Relaxed point defects in InAlP2 (P-4m2)

Each is one defect in a periodic cell, named by the atoms that it adds and removes. Nearby atoms may have rearranged, and its site needn't be the most stable one. Unless it was free, the lattice is the bulk crystal's, which may come from another functional.

V in place of one In atom (Al12In11P24V, charge +2), relaxed in r2SCAN:
48
Lattice="-4.0164 -8.0328 -5.6932 4.0164 -8.0328 5.6932 -8.0328 4.0164 5.6932" pbc="T T T"
Al -6.074 -6.062 -2.851
P -2.021 -12.021 -1.56
P -6.022 -8.044 -1.554
P -2.061 -4.059 -1.577
P -6.061 -4.039 -1.582
P -2.025 -8.048 -1.537
In -4.022 -12.024 0.005
In -4.033 -8.043 0.031
In -8.04 -4.028 0.03
In -4.061 -4.041 0.001
V -0.018 -0.003 0.013
P -0.02 -14.216 1.416
P 0.001 -1.862 1.404
P -8.019 -6.041 1.544
P -8.032 -2 1.531
P -4.027 -2.025 1.535
P -4.032 -10.056 1.597
P 0.015 -10.045 1.58
P -4.002 -6.029 1.56
P 0.03 -6.019 1.569
Al -10.009 -5.994 2.826
Al -6.006 -6.012 2.843
Al -1.989 -6.006 2.84
Al -10.022 -2.06 2.826
Al -6.031 -2.022 2.836
Al -2.037 -1.981 2.825
Al -6.051 -10 2.861
Al -2.007 -10.043 2.855
P -1.945 -8.021 4.122
P -6.02 -4.014 4.134
P -1.974 -3.989 4.106
P -6.024 -0.013 4.131
P -5.987 -8.015 4.15
P -6.242 -12.044 4.277
P 2.195 -8.037 4.26
In -8.011 -8.002 5.645
In -8.05 -0.038 5.63
In -3.96 -8.025 5.684
In 0.001 -8.023 5.748
In -8.017 -4.019 5.687
In -3.997 -3.996 5.655
In -4.019 -0.004 5.685
P -4.011 -6.004 7.22
P -3.999 -2.01 7.237
P -0.039 -5.988 7.263
Al -5.988 -6.069 8.535
Al -2.058 -6.052 8.549
Al -5.977 -1.967 8.536

V in place of one In atom (Al12In11P24V, atomic moments summing to 1.8 μB), relaxed in r2SCAN:
48
Lattice="-4.0164 -8.0328 -5.6932 4.0164 -8.0328 5.6932 -8.0328 4.0164 5.6932" pbc="T T T"
V -4.02 -8.034 -5.683
Al -6.028 -6.042 -2.862
Al -2.022 -6.046 -2.866
P -2.008 -12.039 -1.565
P -6.031 -8.038 -1.553
P -6.046 -4.03 -1.567
P -2.03 -4.032 -1.568
P -2.011 -8.04 -1.545
In -4.008 -12.047 0
In -4.025 -8.04 0.009
In -8.07 -4.024 -0.01
In -4.036 -4.019 -0.005
P -0.012 -14.155 1.475
P -8.03 -6.025 1.55
P -8.039 -2.012 1.54
P -4.023 -2.011 1.546
P -0.004 -1.91 1.471
P -4.024 -10.051 1.569
P 0.011 -10.048 1.562
P -4.008 -6.024 1.552
P 0.02 -6.017 1.558
Al -2.004 -10.045 2.847
Al -10.047 -6.011 2.826
Al -6.018 -6.024 2.843
Al -1.993 -6.02 2.843
Al -6.032 -2.013 2.838
Al -2.004 -1.995 2.824
Al -6.042 -10.048 2.862
P -6.009 -8.031 4.136
P -1.974 -8.031 4.132
P -6.021 -4.017 4.134
P -1.991 -4.003 4.123
P -6.031 -0.004 4.126
P -6.148 -12.047 4.208
P 2.124 -8.033 4.209
In -8.021 -8.05 5.685
In -3.992 -8.035 5.685
In 0.036 -8.027 5.7
In -8.025 -4.017 5.694
In -4.005 -4.009 5.679
In -8.039 0.017 5.68
In -4.026 0.007 5.685
P -4.014 -6.024 7.228
P -4.009 -1.999 7.231
P -0.017 -6.013 7.255
Al -6.004 -6.022 8.55
Al -5.997 -2.013 8.55
Al -2.032 -6.015 8.552

V in place of one In atom (Al12In11P24V, charge -2, atomic moments summing to 2.7 μB), loosely relaxed in r2SCAN:
48
Lattice="-4.0164 -8.0328 -5.6932 4.0164 -8.0328 5.6932 -8.0328 4.0164 5.6932" pbc="T T T"
Al -2.047 -10.039 -2.854
Al -5.978 -6.029 -2.862
Al -2.041 -6.018 -2.857
P -1.991 -12.073 -1.565
P -1.997 -3.998 -1.553
P -6.032 -8.032 -1.539
P -1.995 -8.028 -1.545
P -6.023 -4.019 -1.546
In -3.99 -12.071 -0.003
In 0.004 -12.144 0.041
In -4.01 -8.036 -0.001
In 0.001 -8.034 0.017
In -8.107 -4.008 -0.045
In -4.011 -3.998 -0.002
In -0.005 -3.917 0.045
P 0.012 -14.196 1.528
P 0.004 -10.063 1.542
P -4.006 -10.05 1.547
P 0.001 -6.004 1.544
P -8.052 -2.012 1.546
P -0.003 -1.865 1.531
P -8.055 -6.005 1.55
P -4.019 -6.021 1.556
P -4.01 -1.994 1.566
Al -6.034 -10.084 2.839
Al -1.997 -10.053 2.847
Al -6.044 -6.03 2.838
Al -6.039 -1.995 2.831
Al -1.97 -1.999 2.832
Al 2.011 -10.009 2.858
Al 2.012 -6.071 2.856
Al -2.001 -6.033 2.85
P -6.042 -8.051 4.118
P -1.998 -8.042 4.14
P -6.031 -4.013 4.128
P -1.998 -4.023 4.139
P -6.046 0.018 4.125
P -6.118 -12.045 4.15
P 2.098 -8.042 4.162
In -4.022 -8.044 5.671
In 0.082 -8.035 5.665
In -4.011 -4.022 5.683
In -4.036 0.02 5.685
P -4.022 -6.036 7.224
P 0.02 -6.038 7.25
P -4.025 -2.001 7.219
Al -2.008 -5.985 8.53
V -4.016 -4.018 11.375

V in place of one In atom (Al12In11P24V, charge -1, atomic moments summing to 2.3 μB), loosely relaxed in r2SCAN:
48
Lattice="-4.0164 -8.0328 -5.6932 4.0164 -8.0328 5.6932 -8.0328 4.0164 5.6932" pbc="T T T"
Al -2.031 -10.034 -2.836
Al -5.996 -6.032 -2.848
Al -2.027 -6.026 -2.834
P -1.99 -12.066 -1.561
P -2.009 -4.002 -1.553
P -6.033 -8.032 -1.535
P -2.003 -8.032 -1.526
P -6.044 -4.02 -1.547
In -3.991 -12.063 0
In 0.012 -12.126 0.023
In -4.021 -8.038 0.015
In 0.009 -8.033 0.015
In -8.116 -4.015 -0.036
In -4.023 -4.004 0
In -0.004 -3.938 0.024
P 0.013 -14.172 1.538
P 0.005 -10.064 1.542
P 0.009 -6.003 1.543
P -8.052 -2.013 1.544
P 0.012 -1.884 1.528
P -4.015 -10.055 1.561
P -8.055 -6.012 1.551
P -4.017 -6.019 1.559
P -4.007 -1.998 1.561
Al -6.044 -10.08 2.846
Al -1.997 -10.052 2.843
Al -6.041 -6.029 2.838
Al -1.994 -6.025 2.842
Al -6.037 -2 2.83
Al -1.976 -1.993 2.841
P -6.028 -8.049 4.119
P -1.973 -8.038 4.132
P 2.121 -8.041 4.14
P -6.031 -4.015 4.124
P -1.989 -4.014 4.132
P -6.047 0.012 4.121
P -6.165 -12.057 4.169
In -4.005 -8.048 5.667
In 0.08 -8.033 5.668
V 3.986 -8.026 5.702
In -4.012 -4.013 5.67
In -4.041 0.019 5.682
P -4.012 -6.034 7.205
P -4.017 -1.998 7.212
P 0.014 -6.032 7.251
Al -6.007 -6.011 8.528
Al -2.019 -5.998 8.528
Al -6.008 -2.033 8.533

V in place of one In atom (Al12In11P24V, charge +1, atomic moments summing to 1 μB), relaxed in r2SCAN:
48
Lattice="-4.0164 -8.0328 -5.6932 4.0164 -8.0328 5.6932 -8.0328 4.0164 5.6932" pbc="T T T"
Al -6.054 -6.05 -2.854
P -2.013 -12.03 -1.556
P -6.03 -8.041 -1.551
P -6.071 -4.036 -1.568
P -2.05 -4.045 -1.566
P -2.016 -8.042 -1.538
In -4.016 -12.033 0.006
In -4.029 -8.038 0.019
In -8.081 -4.024 0.012
In -4.058 -4.03 0.002
V -0.007 -0.002 0.012
P -0.014 -14.202 1.47
P -8.027 -6.031 1.546
P -8.038 -2.004 1.536
P -4.025 -2.016 1.541
P -0.003 -1.871 1.465
P 0.014 -10.06 1.568
P -4.025 -10.048 1.58
P -4.006 -6.025 1.56
P 0.027 -6.008 1.561
Al -10.026 -6.003 2.832
Al -6.014 -6.017 2.844
Al -1.988 -6.011 2.841
Al -10.038 -2.043 2.833
Al -6.035 -2.014 2.838
Al -2.023 -1.99 2.83
Al -6.044 -10.025 2.857
Al -2.004 -10.05 2.85
P -5.993 -8.025 4.141
P -1.943 -8.029 4.123
P -6.021 -4.014 4.134
P -1.984 -3.997 4.118
P -6.032 -0.005 4.129
P -6.215 -12.046 4.208
P 2.186 -8.038 4.207
In -8.01 -8.043 5.663
In -3.965 -8.033 5.678
In 0.042 -8.025 5.722
In -8.021 -4.019 5.694
In -4.002 -4.004 5.669
In -8.048 0.008 5.656
In -4.027 0.003 5.685
P -4.015 -6.02 7.219
P -4.004 -2.003 7.231
P -0.025 -6.003 7.254
Al -5.995 -6.053 8.539
Al -2.046 -6.034 8.543
Al -5.986 -1.986 8.543
